Relaxed structures from a DFT study of gaseous AlCl(OMe); name: chloro(methoxo)aluminium

They can include metastable forms and fragments. An ion may have rearranged or come apart. Learned potentials proposed many of the starting structures.

The neutral form of AlCl(OMe) (1 Al, 1 C, 1 Cl, 3 H and 1 O atoms, doublet), relaxed in ωB97X-D3(BJ):
7
pbc="F F F"
Al 0.87 -0.606 -1.678
Cl 1.192 -2.506 -0.805
C -0.431 0.618 0.548
O 0.096 0.573 -0.762
H -0.319 -0.341 1.066
H 0.087 1.39 1.125
H -1.494 0.872 0.506

The cation of AlCl(OMe) (1 Al, 1 C, 1 Cl, 3 H and 1 O atoms, charge +1, singlet), relaxed in ωB97X-D3(BJ):
7
pbc="F F F"
Al 0.809 -1.412 -0.802
Cl 1.692 -2.973 -1.682
C -0.536 0.941 0.533
O 0.104 -0.176 -0.102
H -0.969 0.599 1.472
H 0.213 1.709 0.714
H -1.313 1.313 -0.133

The anion of AlCl(OMe) (1 Al, 1 C, 1 Cl, 3 H and 1 O atoms, charge -1, singlet), relaxed in ωB97X-D3(BJ):
7
pbc="F F F"
Al 0.915 -0.571 -1.856
Cl 0.996 -2.389 -0.393
C -0.395 0.585 0.486
O 0.103 0.596 -0.814
H -0.273 -0.393 0.969
H 0.12 1.334 1.11
H -1.467 0.838 0.497
